Relaxed crystal structures

Ti5Si2Sb (I4/mcm), relaxed in r2SCAN:
{"group": "I4/mcm", "cell": {"a": 6.607, "c": 12.061}, "sites": [["Ti", "4c", 0, 0, 0], ["Ti", "16l", 0.1642, 0.6642, 0.1417], ["Si", "8h", 0.3686, 0.8686, 0], ["Sb", "4a", 0, 0, 0.25]]}

Ti5Si2Sb (I4/mcm), relaxed in PBEsol:
{"group": "I4/mcm", "cell": {"a": 6.568, "c": 11.937}, "sites": [["Ti", "4c", 0, 0, 0], ["Ti", "16l", 0.1637, 0.6637, 0.1422], ["Si", "8h", 0.3678, 0.8678, 0], ["Sb", "4a", 0, 0, 0.25]]}

TiH2 (Fm-3m), no spin, relaxed in r2SCAN:
{"group": "Fm-3m", "cell": {"a": 4.404}, "sites": [["Ti", "4a", 0, 0, 0], ["H", "8c", 0.25, 0.25, 0.25]]}
